Relaxed structures: Cmcm NiB(010) on F-43m ZnTe(110)

6 cells of NiB(010) on 2 of ZnTe(110), with [001] along [001]; the film is strained by +2.8% and −1.4% in the plane and −0.1% along its normal. The learned potential PET-MAD placed the film on the substrate, for up to three pairs of terminations. DFT then relaxed up to 6 Å on each side of the interface, with the rest of the substrate held and the rest of the film rigid, and the same atoms of each slab alone.

The interface (36 B, 36 Ni, 18 Te and 18 Zn atoms), relaxed in r2SCAN+rVV10:
108
Lattice="0 6.0853 0 -8.606 0 0 0 0 43.2" pbc="T T F"
Te -6.458 4.4 7.273
Te -2.155 4.4 7.273
Zn -4.308 5.62 8.002
Zn -0.005 5.62 8.002
Zn -6.456 3.059 9.534
Zn -2.153 3.059 9.534
Te -4.306 1.528 9.639
Te -0.003 1.528 9.639
Te -6.454 4.547 11.742
Te -2.151 4.547 11.742
Zn -4.302 6.075 11.786
Zn 0.001 6.075 11.786
Te -4.303 1.521 13.909
Te 0 1.521 13.909
Zn -6.455 3.043 13.909
Zn -2.151 3.043 13.909
Zn -4.303 0 16.06
Zn 0 0 16.06
Te -6.455 4.564 16.06
Te -2.151 4.564 16.06
Te -4.303 1.521 18.212
Te 0 1.521 18.212
Zn -6.455 3.043 18.212
Zn -2.151 3.043 18.212
Te -2.146 4.605 20.295
Zn -8.585 0.017 20.391
Zn -4.314 0.017 20.391
Te -6.449 4.576 20.357
Zn -2.143 2.946 22.313
Te -8.573 1.546 22.548
Te -4.317 1.546 22.547
Zn -6.446 3.025 22.483
Te -2.14 4.72 24.206
Te -6.443 4.752 24.472
Zn -4.132 0.213 24.874
Zn -0.148 0.213 24.876
Ni -2.136 1.603 26.747
Ni -2.134 4.488 26.703
Ni -7.795 4.601 26.709
Ni -5.086 4.6 26.709
Ni -7.877 1.593 26.792
Ni -5.002 1.594 26.792
B -3.595 0.071 27.173
B -0.677 0.071 27.174
B -6.439 3.094 27.244
B -3.59 3.102 27.212
B -0.682 3.102 27.213
B -6.439 0.079 27.31
B -6.439 1.589 28.228
B -3.55 1.577 28.213
B -0.722 1.576 28.214
B -3.588 4.646 28.161
B -0.684 4.646 28.163
B -6.439 4.631 28.255
Ni -7.893 0.064 28.829
Ni -4.985 0.064 28.829
Ni -2.136 0.053 28.772
Ni -7.879 3.119 28.816
Ni -4.999 3.119 28.816
Ni -2.136 3.127 28.795
Ni -6.439 1.599 30.297
Ni -3.557 1.599 30.289
Ni -0.715 1.599 30.289
Ni -6.439 4.64 30.296
Ni -3.566 4.636 30.282
Ni -0.706 4.636 30.283
B -7.88 0.072 30.88
B -5 0.072 30.88
B -2.137 0.066 30.863
B -7.88 3.114 30.878
B -5 3.114 30.878
B -2.137 3.117 30.87
B -7.873 1.592 31.87
B -5.004 1.592 31.87
B -2.136 1.592 31.87
B -7.873 4.634 31.87
B -5.004 4.634 31.87
B -2.136 4.634 31.87
Ni -6.441 0.07 32.433
Ni -3.572 0.07 32.433
Ni -0.704 0.07 32.433
Ni -6.441 3.113 32.433
Ni -3.572 3.113 32.433
Ni -0.704 3.113 32.433
Ni -7.874 1.591 33.918
Ni -5.006 1.591 33.918
Ni -2.137 1.591 33.918
Ni -7.874 4.634 33.918
Ni -5.006 4.634 33.918
Ni -2.137 4.634 33.918
B -6.437 0.071 34.528
B -3.568 0.071 34.528
B -0.7 0.071 34.528
B -6.437 3.114 34.528
B -3.568 3.114 34.528
B -0.7 3.114 34.528
B -6.438 1.593 35.542
B -3.57 1.593 35.542
B -0.701 1.593 35.542
B -6.438 4.635 35.542
B -3.57 4.635 35.542
B -0.701 4.635 35.542
Ni -7.871 0.071 35.955
Ni -5.002 0.071 35.955
Ni -2.133 0.071 35.955
Ni -7.871 3.114 35.955
Ni -5.002 3.114 35.955
Ni -2.133 3.114 35.955

The strained slab of Cmcm NiB(010) alone (36 B and 36 Ni atoms), relaxed in r2SCAN+rVV10:
72
Lattice="0 6.0853 0 -8.606 0 0 0 0 22.4" pbc="T T F"
Ni -7.872 1.588 6.624
Ni -5.003 1.588 6.624
Ni -2.135 1.588 6.624
Ni -7.872 4.63 6.624
Ni -5.003 4.63 6.624
Ni -2.135 4.63 6.624
B -6.437 0.066 7.014
B -3.568 0.066 7.014
B -0.7 0.066 7.014
B -6.437 3.109 7.014
B -3.568 3.109 7.014
B -0.7 3.109 7.014
B -6.437 1.587 8.029
B -3.569 1.587 8.029
B -0.7 1.587 8.029
B -6.437 4.63 8.029
B -3.569 4.63 8.029
B -0.7 4.63 8.029
Ni -7.871 0.066 8.651
Ni -5.003 0.066 8.651
Ni -2.134 0.066 8.651
Ni -7.871 3.109 8.651
Ni -5.003 3.109 8.651
Ni -2.134 3.109 8.651
Ni -6.437 1.587 10.123
Ni -3.568 1.587 10.123
Ni -0.7 1.587 10.123
Ni -6.437 4.63 10.123
Ni -3.568 4.63 10.123
Ni -0.7 4.63 10.123
B -7.872 0.066 10.7
B -5.003 0.066 10.7
B -2.135 0.066 10.7
B -7.872 3.108 10.7
B -5.003 3.108 10.7
B -2.135 3.108 10.7
B -7.871 1.587 11.694
B -5.002 1.587 11.694
B -2.134 1.587 11.694
B -7.871 4.63 11.694
B -5.002 4.63 11.694
B -2.134 4.63 11.694
Ni -6.439 0.065 12.257
Ni -3.57 0.065 12.257
Ni -0.702 0.065 12.257
Ni -6.439 3.108 12.257
Ni -3.57 3.108 12.257
Ni -0.702 3.108 12.257
Ni -7.872 1.587 13.742
Ni -5.003 1.587 13.742
Ni -2.135 1.587 13.742
Ni -7.872 4.63 13.742
Ni -5.003 4.63 13.742
Ni -2.135 4.63 13.742
B -6.435 0.067 14.352
B -3.566 0.067 14.352
B -0.698 0.067 14.352
B -6.435 3.109 14.352
B -3.566 3.109 14.352
B -0.698 3.109 14.352
B -6.436 1.588 15.366
B -3.567 1.588 15.366
B -0.699 1.588 15.366
B -6.436 4.631 15.366
B -3.567 4.631 15.366
B -0.699 4.631 15.366
Ni -7.869 0.067 15.778
Ni -5 0.067 15.778
Ni -2.131 0.067 15.778
Ni -7.869 3.109 15.778
Ni -5 3.109 15.778
Ni -2.131 3.109 15.778
